Relaxed structures from a DFT study of S substituting for Al at the coincidence interface of NiAl(110) with Ta-terminated WC-type TaN(0001)

They can include metastable forms and reference structures, such as a clean host or a free molecule. Learned potentials proposed many of the starting structures, and made any amorphous part.

A periodic cell (Al77N60Ni78STa80), relaxed in r2SCAN with the first 66 atoms held:
296
Lattice="-8.5906 8.0993 0 -5.7271 -12.149 0 -0.0582 0.4346 23.472" pbc="T T T"
Ni -6.718 -8.091 0.208
Ni -8.602 -3.862 0.227
Ni -9.191 -7.837 0.317
Ni -6.102 -4.305 0.259
Ni -3.56 -4.176 0.258
Ni -12.082 -3.805 0.308
Ni -11.728 -0.152 0.332
Ni -0.564 -0.095 0.284
Ni -8.913 0.208 0.302
Ni -9.167 4.173 0.252
Ni -5.968 4.305 0.345
Al -4.942 -9.923 0.364
Al -4.818 -6.424 0.356
Al -10.448 -5.653 0.384
Al -2.179 -2.166 0.442
Al -10.343 -2.115 0.378
Al -7.555 -1.764 0.414
Al -1.997 1.885 0.4
Al -10.459 2.085 0.374
Al -7.443 2.376 0.408
Al -7.668 6.096 0.378
Al -4.993 -2.033 0.492
Ni -3.462 -0.178 0.512
Ni -6.156 0.343 0.475
Al -4.598 2.141 0.517
Al -7.687 -6.005 0.758
N -4.347 -6.405 20.047
N -5.057 -9.253 20.054
N -7.192 -7.238 20.104
N -9.377 -5.212 20.108
N -6.496 -4.389 20.088
N -3.619 -3.574 20.053
N -11.529 -3.186 20.069
N -8.662 -2.391 20.101
N -5.774 -1.571 20.094
N -2.891 -0.736 20.09
N -10.801 -0.348 20.075
N -7.946 0.446 20.101
N -5.075 1.257 20.11
N -2.199 2.089 20.079
N -10.095 2.502 20.054
N -7.24 3.281 20.074
N -4.354 4.089 20.077
N -9.35 5.323 20.077
N -6.504 6.116 20.08
N -8.64 8.171 20.066
Ta -6.258 -10.439 21.516
Ta -8.389 -8.433 21.543
Ta -5.473 -7.631 21.539
Ta -10.57 -6.49 21.504
Ta -4.807 -4.744 21.475
Ta -12.706 -4.4 21.525
Ta -6.971 -2.798 21.55
Ta -4.045 -1.955 21.532
Ta -12.017 -1.556 21.528
Ta -1.183 -1.141 21.531
Ta -9.159 -0.771 21.541
Ta -11.3 1.288 21.519
Ta -8.502 2.066 21.524
Ta -5.632 2.887 21.543
Ta -10.563 4.123 21.522
Ta -7.689 4.861 21.549
Ta -7.681 -5.612 21.599
Ta -9.924 -3.611 21.555
Ta -6.274 0.002 21.598
Ta -3.388 0.92 21.597
Ni -3.388 -6.12 2.346
Ni -11.94 -1.984 2.346
Ni -6.308 -10.133 2.411
Al -4.831 -8.134 2.398
Ni -11.899 -5.963 2.376
Al -4.83 -4.077 2.408
Al -1.981 -4.056 2.37
Al -13.416 -4.009 2.362
Al -10.468 -3.942 2.409
Ni -8.986 -1.949 2.434
Al -10.449 0.033 2.377
Al -1.967 -0.031 2.433
Ni -9.032 2.104 2.371
Al -7.624 4.161 2.377
Ni -9.132 6.099 2.384
Al -7.72 -8.1 2.466
Ni -6.187 -6.098 2.54
Al -7.62 -3.996 2.481
Ni -6.255 -1.967 2.537
Ni -3.479 -2.031 2.507
Al -4.832 0.039 2.516
Al -7.628 0.106 2.452
Ni -3.358 2.015 2.531
Ni -6.178 2.117 2.495
Al -4.777 4.12 2.457
Ni -9.157 -6.019 2.576
Ni -11.963 -4.006 4.394
Ni -3.395 -4.012 4.411
Al -13.389 -2.007 4.404
Al -10.519 -2.01 4.435
Al -1.949 -2.015 4.442
Ni -11.928 0.006 4.397
Ni -0.506 0.008 4.429
Al -10.523 2.048 4.396
Ni -9.096 4.09 4.376
Ni -6.237 4.051 4.45
Al -7.657 6.098 4.409
Al -7.667 -10.118 4.483
Ni -9.129 -8.08 4.514
Ni -6.248 -8.083 4.455
Al -10.576 -6.051 4.517
Al -7.68 -6.072 4.519
Al -4.773 -6.08 4.459
Ni -9.105 -4.053 4.497
Ni -6.248 -4.072 4.487
Al -7.683 -2.019 4.527
Al -4.853 -2.012 4.527
Ni -9.092 0.021 4.467
Ni -6.273 0.032 4.538
Ni -3.401 -0.003 4.508
Al -4.82 2.037 4.522
Al -7.685 2.059 4.471
Ni -6.215 -10.13 6.442
Al -4.782 -8.114 6.434
Ni -3.376 -6.05 6.436
Al -13.401 -4.061 6.428
Al -7.682 4.028 6.446
Al -10.538 4.051 6.413
Al -7.676 -8.104 6.507
Ni -12.004 -6.084 6.521
Ni -9.136 -6.098 6.545
Ni -6.224 -6.103 6.511
Al -10.562 -4.077 6.499
Al -7.686 -4.063 6.544
Al -4.852 -4.039 6.454
Ni -11.981 -2.055 6.471
Ni -9.139 -2.062 6.524
Ni -3.385 -2.023 6.484
Al -10.558 -0.019 6.464
Al -7.721 -0.018 6.547
Al -1.949 0.003 6.453
Ni -9.145 2.011 6.481
Ni -6.28 1.985 6.54
Ni -3.389 2.019 6.491
Al -4.845 4.032 6.536
Ni -9.09 6.073 6.451
Ni -6.28 -2.016 6.567
Al -4.826 -0.004 6.551
Ni -6.161 -8.109 8.42
Ni -3.458 -4.053 8.358
Ni -0.538 -0.068 8.407
Ni -9.111 3.981 8.408
Al -7.673 -10.083 8.479
Ni -9.118 -8.095 8.533
Al -7.643 -6.067 8.529
Al -4.793 -6.094 8.513
Ni -12.072 -4.117 8.493
Al -13.474 -2.088 8.546
Al -10.577 -2.125 8.536
Al -4.784 -1.957 8.546
Al -1.929 -2.041 8.466
Ni -11.996 -0.098 8.479
Ni -3.285 0.011 8.522
Al -10.623 1.962 8.497
Al -4.81 1.999 8.533
Al -7.721 5.985 8.531
Al -10.602 -6.149 8.558
Ni -9.144 -4.102 8.575
Ni -6.199 -4.019 8.569
Al -7.72 -2.038 8.585
Ni -9.231 -0.072 8.551
Ni -6.288 -0.004 8.602
Al -7.764 1.946 8.55
Ni -6.333 3.951 8.561
Al -2.055 -4.057 10.202
Al -4.667 -8.324 10.498
Al -10.733 -4.376 10.54
Al -13.623 -4.126 10.459
Al -1.865 0.33 10.529
Al -4.873 4.097 10.534
Ni -9.082 -6.087 10.611
Ni -5.99 -5.761 10.624
Al -7.709 -4.009 10.565
Al -4.745 -3.637 10.568
Ni -11.927 -2.377 10.55
Ni -6.388 -1.789 10.642
Al -10.649 -0.179 10.579
Al -4.68 -0.108 10.571
Al -7.862 0.156 10.591
Ni -6.122 1.862 10.591
Ni -3.506 2.095 10.575
Al -7.781 3.689 10.58
Ni -6.877 -9.351 10.663
Ni -3.556 -5.964 10.667
Ni -9.169 -2.122 10.674
Ni -2.915 -1.823 10.712
Ni -9.07 5.79 10.651
Ni -6.542 5.914 10.7
Ni -9.64 1.988 10.767
S -7.333 -7.308 11.102
Ta -6.19 -10.479 12.815
Ta -10.519 4.125 12.824
Ta -8.475 -8.451 12.86
Ta -5.547 -7.602 12.902
Ta -10.547 -6.396 12.889
Ta -7.688 -5.606 12.933
Ta -4.819 -4.843 12.949
Ta -12.605 -4.36 12.882
Ta -9.768 -3.543 12.897
Ta -6.97 -2.77 12.903
Ta -4.173 -1.985 12.865
Ta -11.948 -1.485 12.877
Ta -1.205 -1.155 12.852
Ta -9.104 -0.711 12.921
Ta -6.271 0.07 12.901
Ta -3.392 0.865 12.867
Ta -11.216 1.296 12.902
Ta -8.309 2.089 12.886
Ta -5.545 2.896 12.892
Ta -7.652 4.979 12.926
N -5.042 -9.247 14.336
N -3.628 -3.577 14.324
N -11.462 -3.148 14.341
N -2.91 -0.758 14.314
N -5.047 1.275 14.344
N -2.183 2.081 14.306
N -10.034 2.495 14.327
N -9.338 5.346 14.325
N -8.612 8.168 14.316
N -7.218 -7.234 14.354
N -4.322 -6.417 14.371
N -9.34 -5.192 14.364
N -6.486 -4.395 14.374
N -8.625 -2.348 14.367
N -5.783 -1.559 14.355
N -10.76 -0.324 14.371
N -7.898 0.473 14.376
N -7.188 3.32 14.365
N -4.344 4.125 14.353
N -6.458 6.15 14.351
Ta -6.245 -10.464 15.74
Ta -1.235 -1.146 15.748
Ta -10.538 4.12 15.741
Ta -8.397 -8.447 15.764
Ta -5.533 -7.634 15.771
Ta -10.538 -6.411 15.777
Ta -7.682 -5.607 15.792
Ta -4.815 -4.794 15.78
Ta -12.684 -4.379 15.759
Ta -9.822 -3.573 15.78
Ta -6.962 -2.77 15.788
Ta -4.098 -1.96 15.76
Ta -11.97 -1.547 15.767
Ta -9.105 -0.738 15.789
Ta -6.242 0.066 15.783
Ta -3.38 0.871 15.76
Ta -11.252 1.286 15.774
Ta -8.388 2.098 15.775
Ta -5.527 2.899 15.777
Ta -7.675 4.931 15.776
N -5.059 -9.252 17.202
N -7.208 -7.229 17.219
N -4.342 -6.418 17.209
N -9.35 -5.204 17.228
N -6.495 -4.394 17.227
N -3.618 -3.574 17.201
N -11.498 -3.176 17.211
N -8.635 -2.368 17.229
N -5.77 -1.557 17.223
N -2.906 -0.743 17.205
N -10.782 -0.341 17.217
N -7.916 0.467 17.227
N -5.052 1.272 17.223
N -2.193 2.084 17.203
N -10.066 2.501 17.203
N -7.202 3.301 17.219
N -4.341 4.105 17.216
N -9.353 5.332 17.199
N -6.487 6.14 17.212
N -8.635 8.166 17.193
Ta -6.254 -10.464 18.64
Ta -4.823 -4.792 18.642
Ta -12.699 -4.396 18.646
Ta -11.984 -1.558 18.649
Ta -1.24 -1.146 18.648
Ta -11.267 1.281 18.646
Ta -10.547 4.121 18.637
Ta -8.402 -8.446 18.659
Ta -5.54 -7.628 18.651
Ta -10.551 -6.426 18.657
Ta -7.688 -5.611 18.685
Ta -9.837 -3.589 18.668
Ta -6.975 -2.774 18.672
Ta -4.102 -1.953 18.655
Ta -9.12 -0.755 18.668
Ta -6.253 0.055 18.679
Ta -3.389 0.871 18.668
Ta -8.406 2.081 18.657
Ta -5.541 2.883 18.666
Ta -7.689 4.919 18.655

A periodic cell (Al77N60Ni78STa80), relaxed in r2SCAN with the first 66 atoms held:
296
Lattice="-8.5906 8.0993 0 -5.7271 -12.149 0 -0.0582 0.4346 23.472" pbc="T T T"
Ni -6.718 -8.091 0.208
Ni -8.602 -3.862 0.227
Ni -9.191 -7.837 0.317
Ni -6.102 -4.305 0.259
Ni -3.56 -4.176 0.258
Ni -12.082 -3.805 0.308
Ni -11.728 -0.152 0.332
Ni -0.564 -0.095 0.284
Ni -8.913 0.208 0.302
Ni -9.167 4.173 0.252
Ni -5.968 4.305 0.345
Al -4.942 -9.923 0.364
Al -4.818 -6.424 0.356
Al -10.448 -5.653 0.384
Al -2.179 -2.166 0.442
Al -10.343 -2.115 0.378
Al -7.555 -1.764 0.414
Al -1.997 1.885 0.4
Al -10.459 2.085 0.374
Al -7.443 2.376 0.408
Al -7.668 6.096 0.378
Al -4.993 -2.033 0.492
Ni -3.462 -0.178 0.512
Ni -6.156 0.343 0.475
Al -4.598 2.141 0.517
Al -7.687 -6.005 0.758
N -4.347 -6.405 20.047
N -5.057 -9.253 20.054
N -7.192 -7.238 20.104
N -9.377 -5.212 20.108
N -6.496 -4.389 20.088
N -3.619 -3.574 20.053
N -11.529 -3.186 20.069
N -8.662 -2.391 20.101
N -5.774 -1.571 20.094
N -2.891 -0.736 20.09
N -10.801 -0.348 20.075
N -7.946 0.446 20.101
N -5.075 1.257 20.11
N -2.199 2.089 20.079
N -10.095 2.502 20.054
N -7.24 3.281 20.074
N -4.354 4.089 20.077
N -9.35 5.323 20.077
N -6.504 6.116 20.08
N -8.64 8.171 20.066
Ta -6.258 -10.439 21.516
Ta -8.389 -8.433 21.543
Ta -5.473 -7.631 21.539
Ta -10.57 -6.49 21.504
Ta -4.807 -4.744 21.475
Ta -12.706 -4.4 21.525
Ta -6.971 -2.798 21.55
Ta -4.045 -1.955 21.532
Ta -12.017 -1.556 21.528
Ta -1.183 -1.141 21.531
Ta -9.159 -0.771 21.541
Ta -11.3 1.288 21.519
Ta -8.502 2.066 21.524
Ta -5.632 2.887 21.543
Ta -10.563 4.123 21.522
Ta -7.689 4.861 21.549
Ta -7.681 -5.612 21.599
Ta -9.924 -3.611 21.555
Ta -6.274 0.002 21.598
Ta -3.388 0.92 21.597
Ni -3.371 -6.09 2.349
Ni -11.924 -1.963 2.343
Ni -6.292 -10.096 2.418
Al -4.804 -8.105 2.4
Ni -11.877 -5.928 2.381
Al -13.4 -3.977 2.363
Al -4.793 -4.031 2.413
Al -1.957 -4.028 2.374
Al -10.436 -3.911 2.404
Ni -8.956 -1.913 2.431
Al -1.943 0.007 2.432
Al -10.428 0.066 2.372
Al -7.593 0.148 2.45
Ni -9.011 2.133 2.374
Al -7.594 4.192 2.376
Ni -9.117 6.125 2.381
Al -7.681 -8.05 2.484
Ni -6.149 -6.05 2.533
Al -7.568 -3.945 2.461
Ni -3.442 -1.991 2.511
Ni -6.205 -1.9 2.544
Al -4.784 0.094 2.523
Ni -3.316 2.075 2.528
Ni -6.135 2.159 2.491
Al -4.74 4.17 2.457
Ni -9.119 -5.971 2.587
Ni -11.925 -3.927 4.389
Ni -3.34 -3.94 4.431
Al -13.358 -1.933 4.407
Al -10.469 -1.929 4.412
Ni -11.891 0.067 4.394
Ni -0.474 0.075 4.432
Al -10.479 2.12 4.393
Ni -6.178 4.14 4.447
Ni -9.048 4.153 4.371
Al -7.615 6.176 4.408
Al -7.618 -10.027 4.509
Ni -9.075 -7.983 4.532
Ni -6.198 -7.997 4.47
Al -10.524 -5.959 4.524
Al -7.623 -5.978 4.518
Al -4.726 -5.994 4.462
Ni -9.04 -3.957 4.477
Ni -6.189 -3.977 4.479
Al -7.618 -1.926 4.515
Al -4.784 -1.921 4.539
Al -1.899 -1.938 4.454
Ni -9.034 0.107 4.451
Ni -6.198 0.116 4.539
Ni -3.33 0.086 4.52
Al -7.617 2.141 4.463
Al -4.751 2.128 4.533
Al -4.713 -7.971 6.433
Ni -3.303 -5.93 6.446
Al -13.344 -3.91 6.427
Ni -11.897 -1.901 6.432
Al -10.468 0.121 6.434
Al -10.457 4.184 6.423
Al -7.585 4.161 6.443
Ni -6.142 -9.965 6.489
Al -7.608 -7.971 6.527
Ni -6.168 -5.968 6.511
Ni -11.944 -5.926 6.523
Al -10.483 -3.94 6.481
Al -7.621 -3.934 6.53
Al -4.77 -3.912 6.457
Ni -9.065 -1.909 6.485
Ni -3.298 -1.895 6.51
Al -7.642 0.112 6.54
Al -1.868 0.142 6.484
Ni -6.193 2.109 6.542
Ni -9.05 2.159 6.454
Ni -3.319 2.173 6.542
Ni -9.012 6.2 6.453
Ni -9.058 -5.968 6.552
Ni -6.206 -1.885 6.567
Al -4.744 0.122 6.562
Al -4.788 4.163 6.552
Ni -11.978 -3.936 8.409
Ni -3.35 -3.866 8.387
Ni -11.862 0.198 8.422
Ni -8.971 4.179 8.382
Al -7.57 -9.92 8.537
Ni -6.06 -7.941 8.485
Al -7.568 -5.924 8.547
Al -4.717 -5.886 8.487
Ni -9.057 -3.966 8.539
Ni -6.126 -3.876 8.535
Al -10.479 -1.971 8.507
Al -13.225 -1.857 8.547
Al -1.807 -1.842 8.499
Ni -9.152 0.093 8.537
Ni -3.209 0.171 8.544
Ni -0.419 0.226 8.452
Al -7.667 2.08 8.535
Al -10.489 2.171 8.452
Ni -9.059 -7.955 8.576
Al -10.534 -5.989 8.55
Al -7.646 -1.91 8.564
Al -4.705 -1.831 8.56
Ni -6.212 0.115 8.608
Al -4.72 2.127 8.579
Ni -6.239 4.111 8.624
Al -7.635 6.196 8.555
Al -10.47 4.18 10.192
Ni -6.11 -9.722 10.509
Al -4.564 -7.887 10.466
Al -7.433 -7.783 10.527
Al -7.542 -3.967 10.539
Al -13.529 -3.828 10.48
Al -10.599 -0.229 10.541
Ni -8.955 -5.954 10.613
Ni -5.988 -5.823 10.585
Ni -3.447 -5.72 10.574
Al -4.686 -3.602 10.552
Ni -6.315 -1.729 10.644
Al -4.625 -0.026 10.575
Al -7.813 0.252 10.586
Al -1.809 0.289 10.559
Ni -6.029 1.921 10.61
Al -7.73 3.722 10.6
Al -4.725 4.128 10.579
Ni -11.353 -2.751 10.714
Ni -8.943 -2.007 10.653
Ni -2.91 -1.806 10.706
Ni -3.201 2.247 10.658
Ni -8.987 5.958 10.696
Ni -9.627 2.002 10.754
Ni -6.556 5.913 10.799
S -10.755 -4.793 10.96
Ta -12.036 -1.529 12.814
Ta -11.286 1.258 12.848
Ta -10.577 4.091 12.821
Ta -6.31 -10.528 12.857
Ta -8.51 -8.452 12.907
Ta -5.652 -7.666 12.884
Ta -10.558 -6.435 12.931
Ta -7.664 -5.67 12.879
Ta -4.864 -4.877 12.906
Ta -12.676 -4.417 12.908
Ta -9.814 -3.562 12.853
Ta -7.006 -2.77 12.903
Ta -4.206 -1.994 12.868
Ta -1.269 -1.19 12.889
Ta -9.132 -0.728 12.897
Ta -6.286 0.064 12.897
Ta -3.438 0.851 12.897
Ta -8.352 2.079 12.883
Ta -5.583 2.907 12.905
Ta -7.7 4.946 12.972
N -5.102 -9.283 14.326
N -4.372 -6.448 14.339
N -9.36 -5.207 14.347
N -6.517 -4.412 14.347
N -3.667 -3.599 14.312
N -11.502 -3.173 14.317
N -8.66 -2.364 14.343
N -2.947 -0.773 14.333
N -10.82 -0.36 14.325
N -2.236 2.069 14.34
N -10.078 2.467 14.308
N -9.379 5.318 14.347
N -8.649 8.137 14.333
N -7.249 -7.251 14.364
N -5.811 -1.571 14.354
N -7.932 0.459 14.366
N -5.082 1.272 14.357
N -7.222 3.304 14.386
N -4.374 4.112 14.381
N -6.497 6.122 14.383
Ta -12.002 -1.567 15.743
Ta -11.285 1.264 15.747
Ta -10.571 4.098 15.739
Ta -6.273 -10.482 15.757
Ta -8.421 -8.456 15.783
Ta -5.559 -7.651 15.761
Ta -10.562 -6.42 15.792
Ta -7.705 -5.615 15.778
Ta -4.842 -4.811 15.761
Ta -12.712 -4.397 15.769
Ta -9.847 -3.585 15.763
Ta -6.989 -2.784 15.777
Ta -4.128 -1.976 15.762
Ta -1.266 -1.165 15.766
Ta -9.139 -0.754 15.77
Ta -6.273 0.053 15.782
Ta -3.411 0.858 15.776
Ta -8.421 2.078 15.774
Ta -5.558 2.887 15.79
Ta -7.707 4.913 15.797
N -5.074 -9.263 17.198
N -7.224 -7.234 17.22
N -4.36 -6.43 17.196
N -9.365 -5.208 17.222
N -6.513 -4.404 17.218
N -3.641 -3.589 17.196
N -11.516 -3.184 17.203
N -8.657 -2.378 17.217
N -5.792 -1.568 17.22
N -2.928 -0.755 17.213
N -10.804 -0.353 17.201
N -7.939 0.454 17.221
N -5.074 1.263 17.229
N -2.212 2.075 17.215
N -10.091 2.484 17.195
N -7.224 3.286 17.227
N -4.36 4.097 17.227
N -9.377 5.318 17.208
N -6.505 6.13 17.221
N -8.652 8.154 17.204
Ta -6.263 -10.469 18.645
Ta -5.548 -7.633 18.647
Ta -4.834 -4.798 18.635
Ta -12.708 -4.4 18.65
Ta -11.993 -1.563 18.642
Ta -11.278 1.274 18.637
Ta -10.56 4.112 18.636
Ta -8.411 -8.449 18.665
Ta -10.56 -6.429 18.661
Ta -7.696 -5.615 18.681
Ta -9.846 -3.593 18.663
Ta -6.985 -2.78 18.667
Ta -4.114 -1.961 18.655
Ta -1.251 -1.153 18.654
Ta -9.132 -0.761 18.66
Ta -6.265 0.049 18.679
Ta -3.4 0.866 18.674
Ta -8.418 2.073 18.656
Ta -5.552 2.878 18.672
Ta -7.7 4.913 18.662

A periodic cell (Al77N60Ni78STa80), relaxed in r2SCAN with the first 66 atoms held:
296
Lattice="-8.5906 8.0993 0 -5.7271 -12.149 0 -0.0582 0.4346 23.472" pbc="T T T"
Ni -6.718 -8.091 0.208
Ni -8.602 -3.862 0.227
Ni -9.191 -7.837 0.317
Ni -6.102 -4.305 0.259
Ni -3.56 -4.176 0.258
Ni -12.082 -3.805 0.308
Ni -11.728 -0.152 0.332
Ni -0.564 -0.095 0.284
Ni -8.913 0.208 0.302
Ni -9.167 4.173 0.252
Ni -5.968 4.305 0.345
Al -4.942 -9.923 0.364
Al -4.818 -6.424 0.356
Al -10.448 -5.653 0.384
Al -2.179 -2.166 0.442
Al -10.343 -2.115 0.378
Al -7.555 -1.764 0.414
Al -1.997 1.885 0.4
Al -10.459 2.085 0.374
Al -7.443 2.376 0.408
Al -7.668 6.096 0.378
Al -4.993 -2.033 0.492
Ni -3.462 -0.178 0.512
Ni -6.156 0.343 0.475
Al -4.598 2.141 0.517
Al -7.687 -6.005 0.758
N -4.347 -6.405 20.047
N -5.057 -9.253 20.054
N -7.192 -7.238 20.104
N -9.377 -5.212 20.108
N -6.496 -4.389 20.088
N -3.619 -3.574 20.053
N -11.529 -3.186 20.069
N -8.662 -2.391 20.101
N -5.774 -1.571 20.094
N -2.891 -0.736 20.09
N -10.801 -0.348 20.075
N -7.946 0.446 20.101
N -5.075 1.257 20.11
N -2.199 2.089 20.079
N -10.095 2.502 20.054
N -7.24 3.281 20.074
N -4.354 4.089 20.077
N -9.35 5.323 20.077
N -6.504 6.116 20.08
N -8.64 8.171 20.066
Ta -6.258 -10.439 21.516
Ta -8.389 -8.433 21.543
Ta -5.473 -7.631 21.539
Ta -10.57 -6.49 21.504
Ta -4.807 -4.744 21.475
Ta -12.706 -4.4 21.525
Ta -6.971 -2.798 21.55
Ta -4.045 -1.955 21.532
Ta -12.017 -1.556 21.528
Ta -1.183 -1.141 21.531
Ta -9.159 -0.771 21.541
Ta -11.3 1.288 21.519
Ta -8.502 2.066 21.524
Ta -5.632 2.887 21.543
Ta -10.563 4.123 21.522
Ta -7.689 4.861 21.549
Ta -7.681 -5.612 21.599
Ta -9.924 -3.611 21.555
Ta -6.274 0.002 21.598
Ta -3.388 0.92 21.597
Ni -3.39 -6.081 2.345
Ni -11.936 -1.952 2.334
Ni -6.315 -10.084 2.399
Al -4.83 -8.094 2.384
Ni -11.893 -5.914 2.374
Al -13.416 -3.966 2.354
Al -4.81 -4.021 2.414
Al -1.971 -4.018 2.377
Al -10.45 -3.9 2.401
Ni -8.966 -1.898 2.423
Al -1.96 0.014 2.425
Al -10.44 0.081 2.367
Al -7.603 0.162 2.445
Ni -9.022 2.146 2.372
Al -7.609 4.201 2.379
Al -4.757 4.186 2.45
Ni -9.128 6.136 2.384
Al -7.706 -8.038 2.472
Ni -6.171 -6.04 2.539
Al -7.585 -3.935 2.462
Ni -3.457 -1.986 2.517
Ni -6.22 -1.893 2.538
Al -4.799 0.102 2.516
Ni -3.339 2.088 2.52
Ni -6.146 2.171 2.488
Ni -9.134 -5.955 2.578
Al -4.807 -10.007 4.373
Ni -6.244 -7.974 4.45
Ni -11.953 -3.895 4.376
Ni -3.373 -3.915 4.435
Al -10.49 -1.901 4.392
Ni -11.927 0.101 4.365
Ni -9.053 0.13 4.438
Ni -0.504 0.097 4.413
Al -10.505 2.147 4.387
Ni -9.07 4.175 4.387
Ni -6.19 4.16 4.438
Al -7.633 6.197 4.404
Al -7.662 -10.011 4.475
Ni -9.107 -7.962 4.518
Al -4.763 -5.966 4.461
Al -10.546 -5.929 4.516
Al -7.661 -5.949 4.523
Ni -6.219 -3.959 4.493
Ni -9.063 -3.928 4.473
Al -7.635 -1.9 4.507
Al -4.815 -1.902 4.539
Al -1.922 -1.922 4.454
Ni -6.216 0.145 4.53
Ni -3.363 0.097 4.511
Al -4.773 2.15 4.529
Al -7.636 2.167 4.462
Ni -6.232 -9.938 6.415
Al -4.79 -7.921 6.398
Ni -3.35 -5.872 6.424
Al -13.385 -3.882 6.401
Ni -11.956 -1.852 6.366
Al -10.508 0.171 6.401
Ni -9.086 2.199 6.448
Al -10.493 4.212 6.438
Al -7.603 4.194 6.433
Al -7.66 -7.921 6.516
Ni -11.964 -5.888 6.513
Ni -6.222 -5.909 6.525
Al -10.533 -3.893 6.462
Al -7.668 -3.889 6.545
Al -4.816 -3.871 6.48
Ni -9.089 -1.873 6.463
Ni -3.336 -1.866 6.506
Al -7.66 0.158 6.519
Al -1.909 0.158 6.464
Ni -6.205 2.152 6.548
Ni -3.335 2.194 6.525
Ni -9.036 6.22 6.45
Ni -9.114 -5.919 6.57
Ni -6.244 -1.848 6.577
Al -4.77 0.155 6.558
Al -4.803 4.204 6.554
Ni -11.971 0.173 8.312
Al -4.837 -9.896 8.377
Ni -12.039 -3.846 8.434
Ni -3.39 -3.807 8.406
Al -10.531 -1.854 8.409
Ni -9.137 0.165 8.45
Ni -0.473 0.208 8.411
Ni -8.987 4.211 8.38
Al -7.589 -9.872 8.548
Ni -6.166 -7.819 8.479
Al -4.746 -5.826 8.495
Al -1.838 -1.812 8.489
Ni -3.233 0.211 8.544
Al -7.704 2.123 8.533
Al -10.563 2.176 8.458
Al -7.648 6.229 8.543
Ni -9.052 -7.894 8.589
Al -10.591 -5.937 8.586
Al -7.659 -5.826 8.58
Ni -9.182 -3.879 8.557
Ni -6.2 -3.808 8.592
Al -7.709 -1.847 8.569
Al -4.745 -1.788 8.553
Ni -6.227 0.162 8.601
Al -4.722 2.175 8.581
Ni -6.261 4.13 8.595
Ni -12.034 -1.891 10.237
Al -10.463 4.266 10.188
Al -4.525 -7.723 10.414
Al -10.83 -3.991 10.526
Al -13.537 -3.803 10.47
Al -1.803 0.35 10.547
Ni -6.071 -9.577 10.563
Al -7.495 -7.616 10.559
Ni -5.997 -5.685 10.606
Ni -3.471 -5.537 10.596
Al -7.758 -3.953 10.579
Al -4.76 -3.493 10.587
Ni -9.135 -1.99 10.595
Ni -6.411 -1.693 10.646
Al -4.649 -0.017 10.575
Al -7.839 0.326 10.561
Ni -6.015 1.956 10.608
Al -7.701 3.78 10.59
Al -4.762 4.178 10.585
Ni -9.306 -5.831 10.72
Ni -2.886 -1.739 10.727
Ni -9.621 2.115 10.698
Ni -3.186 2.307 10.665
Ni -8.916 5.995 10.708
Ni -6.405 6.056 10.712
S -10.701 -0.465 11.191
Ta -11.247 1.274 12.841
Ta -10.552 4.087 12.823
Ta -6.295 -10.532 12.851
Ta -8.486 -8.47 12.909
Ta -5.637 -7.67 12.87
Ta -10.55 -6.419 12.92
Ta -7.671 -5.677 12.874
Ta -4.82 -4.883 12.9
Ta -12.642 -4.432 12.902
Ta -9.749 -3.612 12.927
Ta -6.959 -2.783 12.902
Ta -4.183 -1.984 12.884
Ta -12.026 -1.631 12.876
Ta -1.257 -1.182 12.887
Ta -6.28 0.063 12.894
Ta -3.425 0.845 12.894
Ta -8.34 2.088 12.87
Ta -5.562 2.906 12.906
Ta -9.076 -0.774 12.952
Ta -7.669 4.965 12.959
N -5.08 -9.288 14.324
N -4.342 -6.455 14.331
N -6.491 -4.425 14.344
N -3.645 -3.601 14.315
N -2.932 -0.775 14.34
N -10.792 -0.378 14.326
N -2.22 2.06 14.343
N -10.058 2.463 14.309
N -9.363 5.32 14.34
N -8.646 8.132 14.342
N -7.231 -7.256 14.358
N -9.338 -5.227 14.366
N -11.48 -3.199 14.362
N -8.624 -2.38 14.381
N -5.793 -1.572 14.363
N -7.912 0.457 14.376
N -5.069 1.264 14.356
N -7.207 3.304 14.377
N -4.359 4.107 14.382
N -6.478 6.127 14.385
Ta -11.268 1.257 15.747
Ta -10.556 4.096 15.74
Ta -6.261 -10.487 15.759
Ta -8.408 -8.461 15.781
Ta -5.541 -7.657 15.755
Ta -10.549 -6.428 15.795
Ta -7.686 -5.625 15.78
Ta -4.824 -4.818 15.76
Ta -12.701 -4.402 15.777
Ta -9.832 -3.595 15.787
Ta -6.969 -2.791 15.785
Ta -4.113 -1.979 15.767
Ta -11.986 -1.576 15.763
Ta -1.254 -1.166 15.766
Ta -9.119 -0.761 15.791
Ta -6.258 0.05 15.786
Ta -3.399 0.856 15.777
Ta -8.407 2.076 15.771
Ta -5.545 2.885 15.788
Ta -7.693 4.911 15.79
N -5.066 -9.265 17.201
N -7.212 -7.24 17.219
N -4.348 -6.435 17.195
N -9.353 -5.216 17.23
N -6.5 -4.41 17.218
N -3.63 -3.592 17.197
N -11.506 -3.19 17.218
N -8.642 -2.383 17.231
N -5.78 -1.57 17.224
N -2.919 -0.756 17.216
N -10.794 -0.355 17.207
N -7.927 0.454 17.227
N -5.065 1.261 17.23
N -2.203 2.072 17.215
N -10.079 2.481 17.195
N -7.216 3.285 17.224
N -4.351 4.092 17.228
N -9.367 5.315 17.207
N -6.497 6.125 17.224
N -8.646 8.151 17.207
Ta -6.259 -10.47 18.645
Ta -5.543 -7.634 18.646
Ta -4.827 -4.801 18.635
Ta -11.988 -1.564 18.648
Ta -11.273 1.273 18.638
Ta -10.554 4.11 18.636
Ta -8.406 -8.451 18.664
Ta -10.555 -6.432 18.663
Ta -7.69 -5.618 18.682
Ta -12.704 -4.403 18.653
Ta -9.84 -3.596 18.671
Ta -6.978 -2.782 18.67
Ta -4.108 -1.962 18.657
Ta -1.246 -1.154 18.654
Ta -9.126 -0.762 18.666
Ta -6.26 0.048 18.68
Ta -3.396 0.865 18.675
Ta -8.413 2.073 18.656
Ta -5.547 2.877 18.671
Ta -7.695 4.911 18.66
